Relaxed structures: Pnma NiSi(011) on I41/amd CaCrO4(110)

2 cells of NiSi(011) on 2 of CaCrO4(110), with [01-1] along [001]; the film is strained by −0.1% and −3.5% in the plane and +1.4% along its normal. The learned potential PET-MAD placed the film on the substrate, for up to three pairs of terminations. DFT then relaxed up to 6 Å on each side of the interface, with the rest of the substrate held and the rest of the film rigid, and the same atoms of each slab alone.

The interface (16 Ca, 16 Cr, 40 Ni, 64 O and 40 Si atoms), relaxed in r2SCAN+rVV10:
176
Lattice="3.2694 5.3339 0 -8.7021 5.3339 0 0 0 50.4" pbc="T T F"
O -1.219 1.315 7.688
O -1.49 4.009 7.678
O -3.935 6.649 7.688
O -4.206 9.343 7.678
Cr -1.36 2.664 8.579
Cr -4.076 7.998 8.579
Ca -5.714 5.333 8.755
Ca 0.272 5.333 8.755
O -2.719 2.35 9.491
O -0.013 2.98 9.505
O -5.435 7.684 9.491
O -2.729 8.314 9.505
O -4.035 4.981 10.284
O 1.951 4.981 10.284
O -7.394 5.69 10.275
O -1.408 5.69 10.275
Ca -4.352 2.667 11.154
Ca 1.634 2.667 11.154
Cr -2.718 5.334 11.193
Cr 3.268 5.334 11.193
O -0.249 1.328 12.111
O -2.462 4.003 12.106
O -2.965 6.662 12.111
O -5.178 9.337 12.106
O -5.447 4.006 12.799
O 0.539 4.006 12.799
O -5.971 6.66 12.796
O 0.014 6.66 12.796
Ca -1.358 2.667 13.72
Cr -5.709 5.334 13.72
Cr 0.277 5.334 13.72
Ca -4.074 8.001 13.72
O -7.026 4.957 14.646
O -1.041 4.957 14.646
O -4.392 5.711 14.646
O 1.593 5.711 14.646
O 0.318 2.29 15.346
O -3.034 3.044 15.346
O -2.399 7.624 15.346
O -5.75 8.378 15.346
Ca 0 0 16.272
Cr -4.351 2.667 16.272
Cr 1.635 2.667 16.272
Ca -2.716 5.334 16.272
O -4.613 4.011 17.198
O 1.373 4.011 17.198
O -6.806 6.656 17.198
O -0.82 6.656 17.198
O -1.096 1.322 17.897
O -1.62 4.011 17.897
O -3.813 6.656 17.897
O -4.336 9.345 17.897
Cr -1.358 2.667 18.823
Ca -5.709 5.334 18.823
Ca 0.277 5.334 18.823
Cr -4.074 8.001 18.823
O -2.675 2.29 19.749
O -0.041 3.044 19.749
O -5.391 7.624 19.749
O -2.758 8.378 19.749
O -4.033 4.957 20.449
O 1.952 4.957 20.449
O -7.385 5.711 20.449
O -1.399 5.711 20.449
Cr 0 0 21.375
Ca -4.351 2.667 21.375
Ca 1.635 2.667 21.375
Cr -2.716 5.334 21.375
O -0.259 1.331 22.303
O -2.466 4.003 22.301
O -2.967 6.665 22.3
O -5.174 9.338 22.303
O -5.433 3.972 23.009
O 0.498 4.04 22.971
O -5.931 6.633 22.975
O 0 6.701 23.013
Ca -1.394 2.683 23.9
Cr -5.681 5.317 23.909
Cr 0.25 5.353 23.908
Ca -4.036 7.987 23.896
O -6.993 4.953 24.839
O -1.07 5.001 24.829
O -4.36 5.666 24.83
O 1.562 5.715 24.837
O 0.313 2.458 25.492
O -5.732 8.21 25.502
O -2.48 7.707 25.729
O -2.927 2.967 25.753
Ca 3.268 5.331 26.261
Cr 1.638 2.671 26.427
Ca -2.713 5.337 26.364
Cr -4.346 2.672 26.526
O 0.763 1.562 27.809
O -4.253 4.113 27.764
O -1.194 6.561 27.757
O -6.229 9.105 27.812
Si 0.576 1.535 29.425
Si -3.889 4.145 29.38
Si -1.517 6.525 29.38
Si -6.036 9.137 29.43
Ni -1.81 4.415 30.26
Ni 2.02 5.752 30.341
Ni -3.578 6.191 30.416
Ni -6.154 7.045 30.425
Ni -2.345 8.356 30.384
Ni -7.554 4.941 30.51
Ni -3.179 2.322 30.558
Ni 0.773 3.542 30.609
Si -1.066 2.486 31.232
Si -5.392 5.107 31.216
Si -0.06 5.521 31.222
Si -4.4 8.162 31.227
Si -2.402 5.227 32.248
Si -0.242 0.256 32.296
Si -4.594 2.92 32.322
Si -6.721 7.91 32.348
Ni -2.513 3.118 33.072
Ni 1.189 4.523 33.077
Ni -6.856 5.78 33.057
Ni -3.152 7.169 33.053
Ni -0.063 2.288 33.392
Ni -4.407 4.941 33.406
Ni -0.669 6.311 33.391
Ni -5.007 8.992 33.409
Si -1.852 1.181 34.229
Si -6.199 3.842 34.231
Si -0.843 4.226 34.228
Si -5.174 6.888 34.232
Si -3.239 3.78 35.148
Si 2.118 4.168 35.148
Si -7.59 6.447 35.148
Si -2.233 6.835 35.148
Ni 0.326 3.056 35.959
Ni -4.025 5.723 35.959
Ni -0.144 7.011 35.962
Ni -4.495 9.678 35.962
Ni -0.932 0.847 36.322
Ni -5.283 3.514 36.322
Ni -1.546 4.896 36.319
Ni -5.896 7.563 36.319
Si -1.716 2.791 37.133
Si 0.541 5.073 37.134
Si -6.067 5.458 37.133
Si -3.81 7.74 37.134
Si 1.22 2.704 38.03
Si -3.131 5.371 38.03
Si -0.869 7.652 38.03
Si -5.22 10.319 38.03
Ni -0.569 1.593 38.845
Ni -4.92 4.26 38.845
Ni -1.045 5.553 38.846
Ni -5.397 8.22 38.846
Ni -2.461 3.427 39.188
Ni 1.447 4.699 39.189
Ni -6.812 6.093 39.188
Ni -2.904 7.366 39.189
Si -0.371 3.611 39.999
Si -4.722 6.278 39.999
Si 0.663 6.647 39.999
Si -3.688 9.314 39.999
Si 0.358 1.285 40.977
Si -3.993 3.952 40.977
Si -1.743 6.24 40.977
Si -6.094 8.908 40.977
Ni -1.88 4.109 41.711
Ni 1.791 5.529 41.711
Ni -6.231 6.776 41.711
Ni -2.56 8.195 41.711
Ni -3.278 2.034 42.015
Ni 0.577 3.34 42.014
Ni -7.629 4.701 42.015
Ni -3.775 6.007 42.014
Si -1.169 2.175 42.761
Si -5.52 4.842 42.761
Si -0.254 5.283 42.76
Si -4.605 7.95 42.76

The strained slab of Pnma NiSi(011) alone (40 Ni and 40 Si atoms), relaxed in r2SCAN+rVV10:
80
Lattice="3.2694 5.3339 0 -8.7021 5.3339 0 0 0 26.88" pbc="T T F"
Si 0.5 1.639 6.75
Si -3.851 4.306 6.75
Si -1.493 6.529 6.749
Si -5.844 9.196 6.749
Ni -1.751 4.454 7.57
Ni 2.037 5.801 7.57
Ni -6.102 7.121 7.57
Ni -2.314 8.468 7.57
Ni -3.127 2.375 7.818
Ni 0.809 3.631 7.818
Ni -7.478 5.042 7.818
Ni -3.542 6.298 7.818
Si -1.015 2.537 8.57
Si -5.366 5.204 8.57
Si -0.005 5.587 8.57
Si -4.356 8.254 8.57
Si -0.245 0.247 9.554
Si -4.596 2.914 9.553
Si -2.394 5.234 9.554
Si -6.746 7.901 9.553
Ni -2.521 3.117 10.368
Ni 1.195 4.508 10.368
Ni -6.872 5.784 10.368
Ni -3.156 7.175 10.368
Ni -0.064 2.269 10.717
Ni -4.415 4.936 10.717
Ni -0.676 6.313 10.717
Ni -5.027 8.98 10.717
Si -1.858 1.164 11.529
Si -6.209 3.831 11.529
Si -0.846 4.212 11.529
Si -5.197 6.879 11.529
Si -3.254 3.762 12.449
Si 2.103 4.15 12.45
Si -7.605 6.429 12.449
Si -2.248 6.817 12.45
Ni 0.311 3.038 13.26
Ni -4.04 5.705 13.26
Ni -0.159 6.993 13.263
Ni -4.51 9.66 13.263
Ni -0.946 0.83 13.623
Ni -5.297 3.497 13.623
Ni -1.56 4.878 13.62
Ni -5.911 7.545 13.62
Si -1.731 2.773 14.435
Si 0.527 5.055 14.435
Si -6.082 5.44 14.435
Si -3.824 7.722 14.435
Si 1.205 2.687 15.331
Si -3.146 5.354 15.331
Si -0.883 7.634 15.331
Si -5.234 10.301 15.331
Ni -0.584 1.575 16.146
Ni -4.935 4.242 16.146
Ni -1.06 5.535 16.147
Ni -5.411 8.203 16.147
Ni -2.476 3.409 16.489
Ni 1.432 4.681 16.49
Ni -6.827 6.076 16.489
Ni -2.919 7.348 16.49
Si -0.386 3.594 17.301
Si -4.737 6.261 17.301
Si 0.648 6.629 17.3
Si -3.703 9.296 17.3
Si 0.344 1.267 18.279
Si -4.007 3.934 18.279
Si -1.757 6.223 18.279
Si -6.108 8.89 18.279
Ni -1.894 4.091 19.013
Ni 1.776 5.511 19.012
Ni -6.245 6.758 19.013
Ni -2.575 8.178 19.012
Ni 0.562 3.322 19.315
Ni -3.789 5.989 19.315
Ni -0.023 7.35 19.316
Ni -4.374 10.017 19.316
Si -1.184 2.157 20.062
Si -5.535 4.824 20.062
Si -0.268 5.265 20.061
Si -4.619 7.932 20.061
